Relaxed structures: Fd-3m Si(111) on P-6m2 InSe(0001)

7 cells of Si(111) on 7 of InSe(0001), with [3-2-1] along [5-4-10]; the film is strained by +4.8% and +4.8% in the plane and −1.9% along its normal. The learned potential PET-MAD placed the film on the substrate, for up to three pairs of terminations. DFT then relaxed up to 6 Å on each side of the interface, with the rest of the substrate held and the rest of the film rigid, and the same atoms of each slab alone.

The interface (H7In56Se56Si112), relaxed in r2SCAN+rVV10:
231
Lattice="-2.013 10.4598 0 -8.0519 -6.9732 0 0 0 71.68" pbc="T T F"
Se -8.047 -6.966 7.502
Se -6.034 -3.48 7.502
Se -8.047 0.007 7.502
Se -4.021 0.007 7.502
Se -6.034 3.493 7.502
Se -2.008 3.493 7.502
Se -4.021 6.98 7.502
In -8.047 -4.643 8.774
In -6.034 -1.156 8.774
In -2.008 -1.156 8.774
In -8.047 2.331 8.774
In -4.021 2.331 8.774
In -6.034 5.817 8.774
In -2.008 5.817 8.774
In -8.052 -4.649 11.563
In -6.039 -1.162 11.563
In -2.013 -1.162 11.563
In -8.052 2.324 11.563
In -4.026 2.324 11.563
In -6.039 5.811 11.563
In -2.013 5.811 11.563
Se -6.039 -3.487 12.831
Se -8.052 0 12.831
Se -4.026 0 12.831
Se 0 0 12.831
Se -6.039 3.487 12.831
Se -2.013 3.487 12.831
Se -4.026 6.973 12.831
Se -8.052 -2.324 15.953
Se -4.026 -2.324 15.953
Se -6.039 1.162 15.953
Se -2.013 1.162 15.953
Se -8.052 4.649 15.953
Se -4.026 4.649 15.953
Se -2.013 8.135 15.953
In -6.039 -3.487 17.221
In -8.052 0 17.221
In -4.026 0 17.221
In 0 0 17.221
In -6.039 3.487 17.221
In -2.013 3.487 17.221
In -4.026 6.973 17.221
In -6.039 -3.487 20.008
In -8.052 0 20.008
In -4.026 0 20.008
In 0 0 20.008
In -6.039 3.487 20.008
In -2.013 3.487 20.008
In -4.026 6.973 20.008
Se -8.052 -2.324 21.276
Se -4.026 -2.324 21.276
Se -6.039 1.162 21.276
Se -2.013 1.162 21.276
Se -8.052 4.649 21.276
Se -4.026 4.649 21.276
Se -2.013 8.135 21.276
Se -6.039 -3.487 24.398
Se -8.052 0 24.398
Se -4.026 0 24.398
Se 0 0 24.398
Se -6.039 3.487 24.398
Se -2.013 3.487 24.398
Se -4.026 6.973 24.398
In -8.052 -4.649 25.666
In -6.039 -1.162 25.666
In -2.013 -1.162 25.666
In -8.052 2.324 25.666
In -4.026 2.324 25.666
In -6.039 5.811 25.666
In -2.013 5.811 25.666
In -8.052 -4.649 28.454
In -6.039 -1.162 28.454
In -2.013 -1.162 28.454
In -8.052 2.324 28.454
In -4.026 2.324 28.454
In -6.039 5.811 28.454
In -2.013 5.811 28.454
Se -6.039 -3.487 29.721
Se -8.052 0 29.721
Se -4.026 0 29.721
Se 0 0 29.721
Se -6.039 3.487 29.721
Se -2.013 3.487 29.721
Se -4.026 6.973 29.721
Se -8.052 -2.324 32.843
Se -4.026 -2.324 32.843
Se -6.039 1.162 32.843
Se -2.013 1.162 32.843
Se -8.052 4.649 32.843
Se -4.026 4.649 32.843
Se -2.013 8.135 32.843
In -2.016 3.468 34.05
In -8.026 0.008 34.056
In -4.046 6.987 34.053
In -6.057 -3.528 34.204
In -4.023 0.003 34.25
In -10.028 3.498 34.207
In -6.068 3.519 34.205
In -8.058 4.653 36.28
In -5.532 -1.641 36.478
In -1.863 -0.465 36.492
In -4.747 2.105 36.502
In -8.533 0.707 36.815
In -1.156 3.524 36.804
In -4.421 6.199 36.811
Se -4.701 -3.917 38.142
Se -0.3 1.38 38.146
Se -7.787 -1.561 38.186
Se -7.131 2.549 38.152
Se -3.504 4.007 38.179
Se -2.835 7.983 38.186
Se -4.04 -0.006 38.275
Si -4.607 -3.986 40.497
Si -0.316 1.468 40.501
Si -7.186 2.457 40.505
Si -7.782 -1.521 40.564
Si -4.038 -0.019 40.568
Si -3.464 3.97 40.564
Si -2.881 7.949 40.567
Si -5.479 -1.854 41.229
Si -1.738 -0.354 41.23
Si -8.634 0.646 41.218
Si -4.905 2.136 41.235
Si -1.166 3.619 41.215
Si -8.065 4.625 41.178
Si -4.337 6.123 41.215
Si -5.487 -1.857 43.584
Si -1.734 -0.361 43.584
Si -8.641 0.642 43.579
Si -4.906 2.143 43.59
Si -1.166 3.624 43.575
Si -8.068 4.623 43.551
Si -4.334 6.119 43.576
Si -6.921 -3.689 44.285
Si -3.185 -2.186 44.287
Si -6.344 0.302 44.286
Si -2.611 1.798 44.287
Si -9.504 2.796 44.286
Si -5.776 4.292 44.286
Si -2.034 5.782 44.281
Si -6.918 -3.683 46.642
Si -3.179 -2.188 46.642
Si -6.342 0.302 46.642
Si -2.604 1.796 46.642
Si -9.506 2.792 46.642
Si -5.767 4.287 46.642
Si -2.029 5.781 46.642
Si -7.78 -1.525 47.363
Si -4.042 -0.031 47.363
Si -0.303 1.463 47.363
Si -7.205 2.459 47.363
Si -3.467 3.954 47.363
Si -6.63 6.444 47.363
Si -2.892 7.938 47.363
Si -7.78 -1.524 49.717
Si -4.042 -0.03 49.717
Si -0.303 1.464 49.717
Si -7.205 2.46 49.717
Si -3.467 3.955 49.717
Si -6.63 6.445 49.717
Si -2.892 7.939 49.717
Si -5.48 -1.857 50.437
Si -1.741 -0.363 50.437
Si -8.643 0.633 50.437
Si -4.905 2.127 50.437
Si -1.166 3.622 50.437
Si -8.068 4.618 50.437
Si -4.329 6.112 50.437
Si -5.48 -1.856 52.791
Si -1.741 -0.362 52.791
Si -8.643 0.634 52.791
Si -4.905 2.128 52.791
Si -1.166 3.623 52.791
Si -8.068 4.619 52.791
Si -4.33 6.113 52.791
Si -6.918 -3.684 53.512
Si -3.179 -2.189 53.512
Si -6.342 0.301 53.512
Si -2.604 1.795 53.512
Si -9.506 2.791 53.512
Si -5.767 4.286 53.512
Si -2.029 5.78 53.512
Si -6.918 -3.683 55.866
Si -3.179 -2.188 55.866
Si -6.342 0.302 55.866
Si -2.604 1.796 55.866
Si -9.506 2.792 55.866
Si -5.767 4.287 55.866
Si -2.029 5.781 55.866
Si -7.78 -1.525 56.587
Si -4.042 -0.031 56.587
Si -0.303 1.463 56.587
Si -7.205 2.459 56.587
Si -3.467 3.954 56.587
Si -6.63 6.444 56.587
Si -2.892 7.938 56.587
Si -7.776 -1.524 58.941
Si -4.038 -0.029 58.941
Si -0.299 1.465 58.941
Si -7.201 2.461 58.941
Si -3.463 3.955 58.941
Si -6.626 6.446 58.941
Si -2.887 7.94 58.941
Si -5.474 -1.855 59.663
Si -1.736 -0.361 59.663
Si -8.638 0.635 59.663
Si -4.899 2.13 59.663
Si -1.161 3.624 59.663
Si -8.063 4.62 59.663
Si -4.324 6.114 59.663
Si -5.471 -1.854 62.019
Si -1.732 -0.36 62.019
Si -8.634 0.636 62.019
Si -4.896 2.131 62.019
Si -1.157 3.625 62.019
Si -8.059 4.621 62.019
Si -4.321 6.115 62.019
Si -6.909 -3.68 62.708
Si -3.171 -2.185 62.708
Si -6.334 0.305 62.708
Si -2.596 1.799 62.708
Si -9.497 2.795 62.708
Si -5.759 4.29 62.708
Si -2.021 5.784 62.708
H -6.904 -3.677 64.205
H -3.166 -2.183 64.205
H -6.329 0.307 64.205
H -2.591 1.801 64.205
H -9.492 2.798 64.205
H -5.754 4.292 64.205
H -2.015 5.786 64.205

The strained slab of Fd-3m Si(111) alone (H7Si112), relaxed in r2SCAN+rVV10:
119
Lattice="-2.013 10.4598 0 -8.0519 -6.9732 0 0 0 38.4" pbc="T T F"
Si -7.793 -1.533 7.432
Si -4.054 -0.039 7.432
Si -0.315 1.455 7.432
Si -7.217 2.452 7.432
Si -3.479 3.945 7.432
Si -6.642 6.436 7.432
Si -2.904 7.93 7.432
Si -5.494 -1.864 7.948
Si -1.755 -0.37 7.948
Si -8.656 0.627 7.948
Si -4.918 2.121 7.948
Si -1.18 3.615 7.948
Si -8.081 4.612 7.948
Si -4.343 6.105 7.947
Si -5.484 -1.844 10.334
Si -1.745 -0.349 10.334
Si -8.647 0.647 10.334
Si -4.909 2.141 10.334
Si -1.17 3.635 10.334
Si -8.071 4.631 10.334
Si -4.333 6.126 10.334
Si -6.923 -3.672 11.047
Si -3.185 -2.178 11.047
Si -6.348 0.313 11.047
Si -2.61 1.807 11.046
Si -9.511 2.803 11.047
Si -5.772 4.297 11.047
Si -2.034 5.791 11.047
Si -6.921 -3.677 13.414
Si -3.182 -2.183 13.414
Si -6.346 0.307 13.414
Si -2.607 1.801 13.414
Si -9.509 2.798 13.414
Si -5.77 4.292 13.414
Si -2.032 5.786 13.414
Si -7.783 -1.52 14.135
Si -4.045 -0.026 14.135
Si -0.307 1.469 14.135
Si -7.208 2.465 14.135
Si -3.47 3.959 14.135
Si -6.633 6.449 14.135
Si -2.895 7.944 14.135
Si -7.783 -1.519 16.488
Si -4.045 -0.025 16.488
Si -0.307 1.47 16.488
Si -7.208 2.466 16.488
Si -3.47 3.96 16.488
Si -6.633 6.45 16.488
Si -2.895 7.945 16.488
Si -5.483 -1.852 17.209
Si -1.744 -0.358 17.209
Si -8.646 0.638 17.209
Si -4.908 2.133 17.209
Si -1.169 3.627 17.209
Si -8.071 4.623 17.209
Si -4.332 6.117 17.209
Si -5.483 -1.851 19.563
Si -1.744 -0.357 19.563
Si -8.646 0.639 19.563
Si -4.908 2.134 19.563
Si -1.169 3.628 19.563
Si -8.071 4.624 19.563
Si -4.333 6.118 19.563
Si -6.921 -3.678 20.284
Si -3.182 -2.184 20.284
Si -6.346 0.306 20.284
Si -2.607 1.801 20.284
Si -9.509 2.797 20.284
Si -5.77 4.291 20.284
Si -2.032 5.785 20.284
Si -6.921 -3.677 22.638
Si -3.182 -2.183 22.638
Si -6.346 0.307 22.638
Si -2.607 1.801 22.638
Si -9.509 2.798 22.638
Si -5.77 4.292 22.638
Si -2.032 5.786 22.638
Si -7.783 -1.52 23.359
Si -4.045 -0.026 23.359
Si -0.307 1.469 23.359
Si -7.208 2.465 23.359
Si -3.47 3.959 23.359
Si -6.633 6.449 23.359
Si -2.895 7.944 23.359
Si -7.779 -1.518 25.713
Si -4.041 -0.024 25.713
Si -0.302 1.47 25.713
Si -7.204 2.466 25.713
Si -3.466 3.961 25.713
Si -6.629 6.451 25.713
Si -2.891 7.945 25.713
Si -5.478 -1.85 26.435
Si -1.739 -0.355 26.435
Si -8.641 0.641 26.435
Si -4.902 2.135 26.435
Si -1.164 3.629 26.435
Si -8.066 4.625 26.435
Si -4.327 6.12 26.435
Si -5.474 -1.849 28.791
Si -1.736 -0.354 28.791
Si -8.637 0.642 28.791
Si -4.899 2.136 28.791
Si -1.16 3.63 28.791
Si -8.062 4.626 28.791
Si -4.324 6.121 28.791
Si -6.912 -3.674 29.48
Si -3.174 -2.18 29.48
Si -6.337 0.31 29.48
Si -2.599 1.805 29.48
Si -9.501 2.801 29.48
Si -5.762 4.295 29.48
Si -2.024 5.789 29.48
H -6.907 -3.672 30.977
H -3.169 -2.178 30.977
H -6.332 0.312 30.977
H -2.594 1.807 30.977
H -9.495 2.803 30.977
H -5.757 4.297 30.977
H -2.018 5.791 30.977
